Relaxed structures from a DFT study of these cases:
- W on Ga's site with added H near the interface of amorphous Al2O3 on amorphous InGaZnO4
- W on Ga's site near the interface of amorphous Al2O3 on amorphous InGaZnO4

They can include metastable forms and reference structures, such as a clean host or a free molecule. Learned potentials proposed many of the starting structures, and made any amorphous part.

A periodic cell (Al52Ga19In20O158WZn20, net moment 1 μB), relaxed in r2SCAN:
270
Lattice="11 0 0 0 11 0 0 0 25.6374" pbc="T T T"
O 0.296 9.911 0.245
Ga 8.3 3.761 0.313
O 7.617 9.477 0.25
Zn 6.981 0.28 0.501
In 2.591 3.95 0.51
Zn 3.593 0.567 0.595
O 5.696 7.243 0.746
Ga 5.711 5.312 1.068
O 8.97 5.342 1.078
In 10.958 6.121 1.144
In 9.445 9.064 1.13
O 5.905 3.241 1.156
In 3.538 7.498 1.165
O 1.38 7.719 1.167
O 3.859 5.388 1.357
O 3.409 9.793 1.451
O 3.114 2.187 1.603
O 9.079 2.647 1.585
Zn 10.992 2.854 1.665
O 0.459 0.933 1.76
Zn 1.537 9.671 1.816
O 5.854 0.34 2.096
O 0.937 4.456 2.184
Ga 5.912 2.107 2.545
O 9.777 7.49 2.597
O 8.945 10.449 2.674
O 6.402 5.559 2.857
Zn 8.507 5.798 2.954
Ga 10.513 0.253 3.179
In 4.625 9.982 3.152
O 4.184 7.847 3.273
Ga 2.948 1.954 3.4
Zn 8.902 2.812 3.511
O 0.603 9.687 3.572
O 7.201 1.984 3.85
O 1.251 6.689 3.842
O 4.675 2.624 3.857
Zn 5.002 4.66 3.968
Ga 1.407 4.801 3.958
Ga 10.938 7.932 3.985
O 3.19 0.242 4.06
In 6.123 7.353 4.142
O 9.298 4.522 4.243
O 1.704 2.874 4.327
O 6.199 9.449 4.41
In 7.702 10.943 4.425
O 10.072 1.44 4.482
O 3.229 5.09 4.61
Zn 3.015 7.077 4.681
O 7.978 6.919 4.98
Zn 1.969 10.125 4.951
Ga 5.767 2.342 5.497
O 6.147 4.169 5.515
Zn 0.116 2.697 5.627
O 0.781 4.678 5.813
In 8.157 4.944 5.905
O 5.09 6.728 5.938
O 10.81 8.025 5.866
O 8.965 10.082 5.866
O 2.632 8.575 5.955
O 6.79 0.961 6.115
In 2.771 3.91 6.356
O 4.168 2.238 6.562
In 8.617 8.18 6.645
Zn 0.028 6.103 6.731
O 1.025 10.587 6.668
In 4.605 8.42 6.94
Zn 2.784 0.833 7.084
In 9.983 0.358 7.168
O 1.492 2.389 7.166
O 9.744 2.479 7.157
Zn 5.598 5.301 7.327
O 4.343 10.45 7.343
O 9.249 6.248 7.379
W 0.993 8.739 7.38
O 6.788 8.736 7.703
O 7.371 4.361 7.78
O 1.54 7.058 7.797
In 6.445 10.886 7.847
O 3.967 4.436 8.014
O 10.301 8.792 8.387
In 8.061 2.538 8.548
Ga 4.369 2.652 8.525
O 8.398 0.272 8.585
O 6.037 1.87 8.704
In 0.238 3.019 8.785
Zn 8.368 5.514 9.04
O 4.213 8.274 9.04
O 1.929 9.575 9.038
O 3.282 1.072 9.1
O 5.94 6.072 9.238
Ga 3.887 10.159 9.22
O 10.872 0.948 9.305
O 9.441 3.874 9.637
Zn 2.273 7.602 9.687
In 6.323 8.131 9.735
Zn 1.57 0.347 9.924
O 1.659 3.868 10.008
O 5.636 10.381 9.987
Ga 10.028 7.934 10.083
O 8.32 7.124 10.204
Ga 4.7 5.223 10.303
O 4.502 3.343 10.376
O 0.507 6.968 10.501
In 9.319 0.227 10.573
Zn 5.971 1.449 10.633
O 7.904 1.794 10.71
O 3.206 6.322 10.77
Ga 2.826 2.928 11.166
O 9.803 9.351 11.295
O 2.031 1.314 11.526
In 1.218 5.304 11.617
In 9.15 3.12 11.681
O 3.339 9.284 11.716
O 5.426 5.862 11.995
Zn 7.498 6.376 11.991
Ga 4.223 7.428 11.98
O 5.876 8.423 12.027
Zn 5.023 10.29 12.203
O 5.104 1.209 12.306
O 10.98 3.644 12.296
O 10.053 1.012 12.518
O 8.108 4.672 12.49
O 2.809 4.12 12.551
Ga 0.874 1.229 12.931
Ga 9.813 8.903 13.102
O 8.29 7.781 13.246
Ga 2.288 9.097 13.262
Zn 4.34 4.811 13.412
O 0.551 8.263 13.431
O 3.238 7.344 13.496
Ga 5.927 1.988 13.713
O 0.592 5.595 13.654
O 7.787 2.187 13.776
Ga 6.681 8.472 13.818
O 1.515 10.741 13.822
O 5.863 3.801 14.03
Al 0.058 3.981 14.098
Al 7.717 4.069 14.099
O 6.273 10.228 14.063
O 0.821 2.373 14.334
O 9.516 9.971 14.569
Al 0.644 6.975 14.656
In 9.304 1.087 14.77
O 9.412 3.807 14.858
O 7.437 5.588 15.07
O 3.099 9.241 15.066
O 5.713 7.618 15.241
O 4.113 5.692 15.317
Al 3.632 7.516 15.313
O 5.329 1.451 15.413
O 10.198 7.255 15.611
Al 1.92 10.45 15.566
Al 6.194 10.931 15.681
O 3.054 3.381 15.782
Al 5.8 5.717 15.844
O 1.971 6.777 15.751
O 0.671 4.244 16.007
Al 8.634 6.507 16.048
Al 1.383 2.495 16.062
Al 2.452 5.04 16.055
Al 9.823 9.004 16.06
O 7.841 0.311 16.228
O 2.231 0.981 16.286
O 8.17 8.268 16.333
O 0.473 9.684 16.342
Al 4.586 2.773 16.404
O 10.5 1.873 16.502
Al 9.78 3.571 16.676
O 5.715 4.126 16.791
O 5.525 9.756 16.799
Al 6.507 8.231 16.943
O 8.047 2.83 17.243
O 8.921 5.162 17.197
O 3.95 7.67 17.282
O 6.64 6.408 17.383
Al 7.259 4.352 17.629
O 2.736 10.179 17.722
Al 7.889 1.167 17.775
O 2.512 5.203 17.831
Al 4.184 9.313 17.85
O 4.273 1.956 17.922
O 1.528 2.587 18.032
Al 2.626 1.056 18.129
Al 0.993 9.602 18.053
Al 2.715 6.876 18.31
O 10.315 3.531 18.49
O 1.364 7.962 18.533
O 10.176 9.114 18.519
O 6.469 0.551 18.634
Al 10.871 1.798 18.623
Al 1.153 4.307 18.642
O 6.747 8.522 18.716
O 0.854 0.217 18.815
O 9.305 0.834 18.767
O 0.123 5.763 18.873
Al 9.458 5.071 19.203
Al 7.204 6.81 19.158
O 7.467 4.77 19.337
O 8.946 6.858 19.323
Al 10.699 7.458 19.256
Al 5.106 1.542 19.46
O 4.55 9.357 19.637
Al 9.475 10.309 19.642
Al 6.375 9.992 19.788
O 3.318 0.916 19.883
O 3.441 6.758 19.929
O 1.878 4.249 20.335
O 0.444 1.933 20.428
O 5.986 2.83 20.432
O 5.941 6.415 20.352
O 7.989 10.182 20.502
Al 0.971 0.212 20.699
Al 4.83 7.782 20.748
Al 6.151 4.648 20.785
O 2.069 9.765 20.841
O 5.56 0.382 20.866
O 9.779 4.735 20.932
Al 3.747 10.501 20.922
Al 2.939 5.494 21.046
O 0.113 7.5 20.986
O 10.444 10.373 21.071
Al 1.292 3.008 21.471
O 6.188 8.801 21.468
O 4.373 4.61 21.627
Al 6.6 1.69 21.805
Al 0.048 5.812 21.807
Al 1.667 8.185 21.774
O 3.607 8.217 22.031
Al 7.594 9.625 22.13
O 8.277 2.364 22.228
O 1.812 6.284 22.151
O 7.198 4.887 22.29
Al 8.883 4.224 22.383
O 0.999 0.492 22.509
O 2.697 2.48 22.495
O 0.426 3.978 22.635
O 3.854 10.931 22.727
Al 4.14 3.411 22.912
Al 10.613 10.251 22.863
O 6.977 0.113 22.983
O 9.06 9.088 22.989
O 5.629 2.475 23.092
O 9.774 5.971 23.079
Al 2.47 0.87 23.284
O 0.773 8.872 23.277
Al 6.595 5.778 23.705
O 5.031 6.435 23.66
Al 4.134 7.894 23.668
Al 5.339 10.808 23.69
Al 8.744 1.759 23.845
Al 9.274 7.484 23.783
O 10.009 0.54 24.174
O 9.325 3.563 24.195
O 7.576 7.184 24.223
Al 0.116 3.921 24.335
O 5.359 9.125 24.265
O 4.069 3.511 24.682
O 2.816 8.004 24.793
O 2.145 0.543 24.939
Al 5.727 2.678 24.983
Al 1.048 8.395 25.02
O 5.194 0.852 25.119
O 7.517 1.971 25.128
O 6.708 4.628 25.084
O 1.018 5.137 25.21
O 10.277 7.665 25.241
Al 6.556 8.238 25.241
O 0.569 2.565 25.363
Al 0.452 0.736 25.508

A periodic cell (Al52Ga19In20O158WZn20, charge +2, net moment 1 μB), relaxed in r2SCAN:
270
Lattice="11 0 0 0 11 0 0 0 25.6374" pbc="T T T"
Ga 8.293 3.742 0.34
O 7.566 9.458 0.267
O 0.264 9.907 0.267
In 2.564 3.934 0.502
Zn 6.978 0.27 0.553
Zn 3.531 0.564 0.559
O 5.651 7.256 0.803
Ga 5.671 5.309 1.041
O 8.923 5.327 1.138
In 9.409 9.043 1.093
O 5.862 3.228 1.159
In 10.909 6.109 1.158
In 3.471 7.463 1.167
O 1.328 7.709 1.202
O 3.825 5.357 1.384
O 3.337 9.81 1.432
O 3.155 2.181 1.624
O 9.089 2.637 1.629
Zn 0.003 2.87 1.696
O 0.454 0.938 1.792
Zn 1.475 9.65 1.86
O 0.91 4.491 2.229
O 5.917 0.298 2.264
Ga 5.784 2.115 2.539
O 8.87 10.539 2.526
O 9.705 7.502 2.608
O 6.305 5.531 2.848
Zn 8.437 5.802 2.998
Ga 10.438 0.243 3.148
In 4.437 9.977 3.169
O 3.987 7.836 3.284
Ga 2.869 1.948 3.405
Zn 8.888 2.82 3.53
O 0.493 9.679 3.597
O 7.127 2.071 3.835
O 4.61 2.59 3.926
Zn 4.873 4.631 3.903
Ga 1.357 4.786 4.028
O 1.156 6.674 3.981
In 5.946 7.329 4.047
Ga 10.834 7.93 4.02
O 3.004 0.231 4.051
In 7.447 10.899 4.117
O 1.583 2.85 4.269
O 9.267 4.517 4.29
O 6.026 9.398 4.347
O 10.041 1.376 4.549
O 3.169 5.065 4.692
Zn 2.893 7.107 4.787
O 7.763 6.822 4.922
Zn 1.738 10.316 5.079
Ga 5.915 2.412 5.46
O 6.088 4.302 5.487
O 8.683 9.908 5.503
Zn 0.252 2.629 5.699
O 0.787 4.6 5.939
In 8.04 4.862 5.908
O 4.81 6.993 5.881
O 10.545 7.877 5.869
O 7.079 1.108 6.139
O 2.31 8.718 6.083
In 2.809 3.991 6.53
In 8.442 8.09 6.504
In 9.5 0.473 6.558
O 0.443 10.443 6.577
O 4.456 2.511 6.718
Zn 10.852 6.033 6.694
O 4.554 10.681 6.804
In 4.37 8.691 6.924
O 9.803 2.525 7.13
O 1.708 2.28 7.23
Zn 5.487 5.788 7.234
Zn 3.268 1.014 7.355
O 9.001 6.069 7.357
W 0.723 8.79 7.467
O 6.729 8.694 7.639
O 1.33 7.027 7.699
In 6.451 10.857 7.751
O 6.996 4.072 7.952
O 4.041 4.783 8.025
Ga 5.202 3.256 8.328
O 10.061 8.558 8.345
O 8.505 0.192 8.437
In 8.162 2.383 8.611
O 6.102 1.695 8.783
In 0.26 3.008 8.76
O 1.489 9.441 8.939
O 4.005 8.354 8.969
Zn 8.18 5.383 9.068
O 6.018 6.193 9.178
O 3.381 0.529 9.261
Zn 2.274 7.233 9.416
O 10.913 1.091 9.526
O 9.402 3.834 9.627
In 6.509 8.166 9.714
Zn 1.605 0.445 9.869
O 1.715 3.929 9.907
Ga 3.991 9.949 9.907
O 5.877 10.196 9.946
Ga 10.028 7.788 10.127
O 4.659 3.437 10.214
O 8.328 7.03 10.248
Ga 4.782 5.307 10.287
O 0.536 6.849 10.44
In 9.404 0.123 10.52
Zn 6.032 1.265 10.643
O 7.981 1.639 10.717
O 3.323 6.394 10.748
Ga 2.96 2.986 10.991
O 9.847 9.261 11.271
O 2.159 1.418 11.495
In 1.23 5.246 11.625
In 9.197 2.994 11.716
O 3.48 9.416 11.674
O 5.532 5.853 11.976
Ga 4.356 7.394 12.012
Zn 7.585 6.339 12.06
O 5.936 8.435 12.135
O 5.211 1.164 12.326
O 0.031 3.592 12.303
O 2.93 4.159 12.405
O 10.132 0.951 12.508
O 8.194 4.616 12.469
Zn 5.135 10.27 12.589
Ga 0.954 1.313 12.863
Ga 9.877 8.929 13.127
Ga 2.325 9.123 13.236
O 8.383 7.763 13.258
Zn 4.394 4.757 13.42
O 3.278 7.43 13.443
O 0.609 8.27 13.402
O 0.615 5.597 13.633
Ga 6.033 1.981 13.724
O 1.601 10.783 13.745
O 7.891 2.176 13.767
Ga 6.806 8.43 13.916
O 5.941 3.788 13.994
Al 0.088 3.985 14.125
Al 7.784 4.077 14.096
O 6.38 10.203 14.152
O 0.833 2.361 14.342
Al 0.671 6.985 14.644
O 9.559 9.952 14.612
In 9.401 1.06 14.787
O 9.447 3.844 14.88
O 7.467 5.618 15.036
O 3.177 9.29 15.021
O 4.155 5.71 15.251
Al 3.675 7.549 15.301
O 5.737 7.623 15.261
O 5.394 1.452 15.409
Al 1.978 10.492 15.512
O 10.25 7.269 15.634
O 3.105 3.399 15.748
O 2.025 6.797 15.702
Al 5.832 5.736 15.84
Al 6.262 10.948 15.758
O 0.729 4.264 15.977
Al 2.493 5.057 16.038
Al 8.683 6.508 16.031
Al 1.425 2.514 16.062
Al 9.871 9.012 16.161
O 7.912 0.325 16.261
O 2.283 1.003 16.268
O 8.181 8.258 16.299
O 0.556 9.701 16.293
Al 4.624 2.777 16.392
O 10.533 1.89 16.509
Al 9.779 3.571 16.695
O 5.747 4.139 16.756
O 5.567 9.752 16.823
Al 6.541 8.223 16.971
O 8.936 5.173 17.197
O 8.064 2.851 17.261
O 3.963 7.682 17.272
O 6.65 6.402 17.394
Al 7.267 4.378 17.639
O 2.792 10.206 17.716
Al 7.924 1.191 17.802
O 2.539 5.221 17.813
O 4.313 1.976 17.913
Al 4.22 9.317 17.865
O 1.565 2.6 18.021
Al 1.058 9.629 18.004
Al 2.67 1.073 18.122
Al 2.734 6.889 18.316
O 10.163 9.126 18.381
O 10.347 3.543 18.486
O 1.383 7.991 18.517
O 6.493 0.563 18.634
Al 10.905 1.805 18.622
Al 1.184 4.32 18.636
O 6.778 8.519 18.733
O 0.883 0.215 18.798
O 9.338 0.846 18.779
O 0.15 5.777 18.85
Al 9.485 5.085 19.196
Al 7.225 6.805 19.182
Al 10.724 7.469 19.222
O 7.48 4.791 19.347
O 8.972 6.876 19.311
Al 5.133 1.558 19.461
O 4.573 9.361 19.649
Al 9.488 10.294 19.604
Al 6.395 9.996 19.797
O 3.354 0.935 19.872
O 3.446 6.765 19.936
O 1.881 4.258 20.339
O 0.464 1.925 20.416
O 5.952 6.424 20.375
O 5.996 2.844 20.451
O 8.014 10.181 20.5
Al 0.982 0.2 20.683
Al 6.158 4.657 20.804
Al 4.838 7.79 20.765
O 5.583 0.392 20.87
O 9.788 4.75 20.924
O 2.108 9.779 20.853
Al 3.776 10.531 20.922
O 0.133 7.516 20.957
O 10.474 10.319 21.027
Al 2.941 5.502 21.059
Al 1.279 3.016 21.47
O 6.194 8.814 21.485
O 4.376 4.622 21.657
Al 6.605 1.699 21.821
Al 0.041 5.837 21.795
Al 1.678 8.191 21.773
O 3.608 8.188 22.052
Al 7.6 9.64 22.133
O 1.799 6.28 22.16
O 8.28 2.372 22.252
O 7.205 4.886 22.31
Al 8.903 4.231 22.388
O 0.976 0.486 22.494
O 2.68 2.481 22.497
O 0.385 3.953 22.644
O 3.862 10.949 22.738
Al 10.613 10.241 22.839
Al 4.129 3.401 22.919
O 6.982 0.119 23.008
O 9.061 9.093 22.992
O 5.617 2.456 23.118
O 9.767 5.978 23.071
Al 2.447 0.864 23.266
O 0.768 8.868 23.282
Al 6.592 5.769 23.723
O 5.029 6.435 23.748
Al 4.11 7.883 23.694
Al 5.34 10.808 23.715
Al 9.253 7.483 23.779
Al 8.729 1.755 23.865
O 10.005 0.544 24.185
O 9.313 3.565 24.239
Al 0.103 3.911 24.349
O 7.564 7.179 24.251
O 5.322 9.123 24.286
O 4.05 3.491 24.694
O 2.781 7.982 24.817
O 2.104 0.537 24.92
Al 5.713 2.662 24.997
Al 1.019 8.392 25.028
O 6.694 4.623 25.111
O 5.202 0.827 25.184
O 7.511 1.967 25.169
O 0.99 5.135 25.232
O 10.253 7.653 25.245
Al 6.508 8.218 25.253
O 0.577 2.571 25.401
Al 0.421 0.732 25.514

A periodic cell (Al52Ga19In20O158WZn20, charge +2, net moment 1 μB), relaxed in r2SCAN:
270
Lattice="11 0 0 0 11 0 0 0 25.6374" pbc="T T T"
Ga 8.31 3.749 0.311
O 7.608 9.462 0.283
O 0.281 9.905 0.269
Zn 6.971 0.267 0.486
In 2.6 3.943 0.509
Zn 3.573 0.564 0.572
O 5.702 7.252 0.797
Ga 5.713 5.314 1.07
O 8.978 5.329 1.097
In 10.959 6.114 1.133
In 9.44 9.054 1.13
O 5.902 3.241 1.178
In 3.537 7.488 1.163
O 1.38 7.715 1.193
O 3.863 5.378 1.391
O 3.417 9.798 1.463
O 3.114 2.174 1.609
O 9.082 2.644 1.607
Zn 10.997 2.85 1.654
O 0.467 0.93 1.774
Zn 1.544 9.678 1.808
O 5.925 0.322 2.151
O 0.924 4.452 2.208
Ga 5.943 2.099 2.553
O 9.772 7.484 2.611
O 8.962 10.423 2.712
O 6.404 5.563 2.882
Zn 8.514 5.78 2.951
In 4.642 9.976 3.141
Ga 10.523 0.251 3.185
O 4.184 7.848 3.295
Ga 2.964 1.936 3.401
Zn 8.92 2.813 3.52
O 0.619 9.685 3.578
O 7.217 1.995 3.878
O 4.691 2.608 3.863
O 1.253 6.682 3.884
Zn 4.998 4.638 3.952
Ga 1.422 4.795 3.962
Ga 10.948 7.936 3.972
O 3.215 0.23 4.077
In 6.112 7.344 4.139
O 9.273 4.525 4.274
O 1.742 2.861 4.354
O 6.199 9.433 4.422
In 7.693 10.938 4.409
O 10.089 1.432 4.5
O 3.238 5.084 4.619
Zn 3.019 7.069 4.696
Zn 1.984 10.112 4.946
O 7.95 6.928 5.009
Ga 5.77 2.329 5.5
O 6.129 4.165 5.532
Zn 0.129 2.684 5.633
O 0.78 4.654 5.815
In 8.126 4.954 5.913
O 5.082 6.731 5.946
O 10.796 8.027 5.854
O 8.949 10.084 5.874
O 2.635 8.573 5.968
O 6.787 0.941 6.111
In 2.775 3.866 6.335
O 4.175 2.204 6.568
Zn 0.026 6.107 6.679
In 8.632 8.179 6.651
O 1.014 10.578 6.653
In 4.612 8.413 6.947
Zn 2.797 0.81 7.098
In 9.991 0.351 7.158
O 1.497 2.362 7.177
O 9.753 2.462 7.167
Zn 5.58 5.288 7.338
O 4.356 10.429 7.341
O 9.253 6.235 7.362
W 0.991 8.734 7.378
O 6.806 8.71 7.705
O 7.378 4.356 7.788
O 1.519 7.045 7.778
In 6.461 10.867 7.839
O 3.954 4.411 7.983
O 10.285 8.783 8.372
Ga 4.381 2.643 8.53
O 8.415 0.263 8.57
In 8.067 2.531 8.559
O 6.05 1.861 8.702
In 0.244 2.994 8.798
Zn 8.394 5.5 9.044
O 4.217 8.264 9.037
O 1.928 9.556 9.022
O 3.309 1.034 9.103
O 5.917 6.067 9.226
Ga 3.914 10.141 9.236
O 10.902 0.91 9.266
O 9.449 3.853 9.637
Zn 2.261 7.578 9.67
In 6.316 8.115 9.745
Zn 1.594 0.326 9.933
O 5.703 10.346 9.923
O 1.652 3.876 9.992
Ga 10.016 7.935 10.08
O 8.307 7.124 10.176
Ga 4.697 5.222 10.325
O 4.487 3.35 10.356
O 0.487 6.956 10.468
In 9.35 0.226 10.551
Zn 6.001 1.373 10.62
O 7.922 1.774 10.683
O 3.203 6.331 10.764
Ga 2.818 2.944 11.161
O 9.781 9.35 11.277
O 2.028 1.328 11.508
In 1.198 5.31 11.621
In 9.145 3.082 11.72
O 3.357 9.316 11.7
O 5.426 5.868 11.99
Zn 7.496 6.383 12.014
Ga 4.228 7.435 11.975
O 5.888 8.422 11.996
O 5.128 1.201 12.282
O 10.98 3.646 12.288
Zn 5.001 10.285 12.324
O 10.071 1.008 12.45
O 2.809 4.143 12.533
O 8.114 4.675 12.463
Ga 0.876 1.234 12.923
Ga 9.816 8.931 13.106
O 8.293 7.804 13.219
Ga 2.285 9.105 13.253
Zn 4.327 4.815 13.436
O 0.545 8.273 13.405
O 3.233 7.362 13.476
O 0.559 5.613 13.635
Ga 5.944 1.999 13.692
O 7.811 2.191 13.726
Ga 6.693 8.469 13.831
O 1.523 10.749 13.805
O 5.876 3.808 13.994
Al 0.05 3.992 14.102
Al 7.719 4.093 14.086
O 6.243 10.223 14.053
O 0.793 2.369 14.326
Al 0.625 6.99 14.647
O 9.514 9.998 14.567
In 9.299 1.11 14.803
O 9.398 3.808 14.851
O 7.434 5.618 15.04
O 3.109 9.257 15.042
O 5.705 7.633 15.228
O 4.115 5.706 15.301
Al 3.627 7.531 15.307
O 5.325 1.466 15.383
O 10.185 7.276 15.606
Al 1.932 10.463 15.561
O 1.967 6.787 15.723
Al 6.174 10.943 15.679
O 3.052 3.398 15.76
Al 5.802 5.739 15.841
O 0.667 4.255 15.979
Al 2.444 5.054 16.049
Al 1.38 2.507 16.055
Al 8.62 6.526 16.053
Al 9.82 9.024 16.077
O 7.822 0.327 16.219
O 2.237 0.999 16.27
O 8.153 8.294 16.308
O 0.48 9.696 16.322
Al 4.582 2.786 16.391
O 10.495 1.885 16.497
Al 9.77 3.582 16.678
O 5.72 4.14 16.766
O 5.515 9.767 16.796
Al 6.504 8.251 16.948
O 8.042 2.833 17.241
O 8.911 5.168 17.185
O 3.942 7.678 17.274
O 6.646 6.426 17.369
Al 7.253 4.354 17.63
O 2.735 10.192 17.699
Al 7.88 1.172 17.778
O 2.503 5.215 17.821
O 4.278 1.97 17.909
Al 4.178 9.321 17.854
O 1.524 2.598 18.021
Al 0.993 9.613 18.035
Al 2.628 1.07 18.119
Al 2.712 6.884 18.315
O 10.311 3.54 18.486
O 1.362 7.977 18.529
O 10.163 9.121 18.478
O 6.462 0.558 18.636
Al 10.868 1.805 18.626
Al 1.155 4.314 18.648
O 6.742 8.532 18.719
O 0.855 0.22 18.808
O 9.302 0.836 18.759
O 0.124 5.77 18.875
Al 9.456 5.08 19.201
Al 7.202 6.818 19.159
Al 10.698 7.468 19.246
O 7.459 4.784 19.334
O 8.944 6.869 19.31
Al 5.103 1.557 19.457
O 4.545 9.367 19.64
Al 9.469 10.307 19.628
Al 6.371 10.003 19.791
O 3.323 0.929 19.871
O 3.436 6.763 19.931
O 1.883 4.25 20.339
O 0.443 1.934 20.424
O 5.978 2.845 20.441
O 5.941 6.427 20.36
O 7.988 10.185 20.502
Al 0.965 0.21 20.693
Al 6.148 4.661 20.793
Al 4.824 7.792 20.751
O 5.559 0.396 20.873
O 9.77 4.749 20.931
O 2.078 9.775 20.853
Al 3.751 10.523 20.919
O 0.11 7.513 20.98
Al 2.935 5.501 21.055
O 10.444 10.359 21.057
Al 1.288 3.009 21.471
O 6.176 8.816 21.482
O 4.373 4.628 21.655
Al 6.597 1.703 21.806
Al 0.038 5.825 21.799
Al 1.667 8.187 21.772
O 3.602 8.196 22.045
Al 7.593 9.632 22.13
O 8.275 2.372 22.237
O 1.798 6.283 22.156
O 7.197 4.891 22.304
Al 8.887 4.226 22.385
O 0.981 0.494 22.508
O 2.689 2.481 22.508
O 0.405 3.965 22.635
O 3.853 10.934 22.734
Al 4.136 3.409 22.919
Al 10.607 10.245 22.851
O 6.986 0.121 22.999
O 9.056 9.089 22.996
O 5.625 2.47 23.109
O 9.778 5.969 23.09
Al 2.456 0.862 23.278
O 0.768 8.871 23.286
Al 6.598 5.778 23.72
O 5.038 6.446 23.741
Al 4.131 7.899 23.681
Al 5.341 10.812 23.69
Al 8.731 1.746 23.845
Al 9.273 7.484 23.785
O 10.002 0.534 24.189
O 9.323 3.557 24.218
O 7.583 7.18 24.248
Al 0.117 3.912 24.334
O 5.353 9.132 24.287
O 4.073 3.506 24.697
O 2.812 8.009 24.815
O 2.128 0.52 24.935
Al 5.728 2.675 24.993
Al 1.044 8.396 25.022
O 5.2 0.843 25.144
O 7.516 1.971 25.147
O 6.712 4.631 25.111
O 1.026 5.121 25.224
Al 6.545 8.227 25.25
O 10.276 7.659 25.255
O 0.577 2.56 25.373
Al 0.437 0.729 25.5
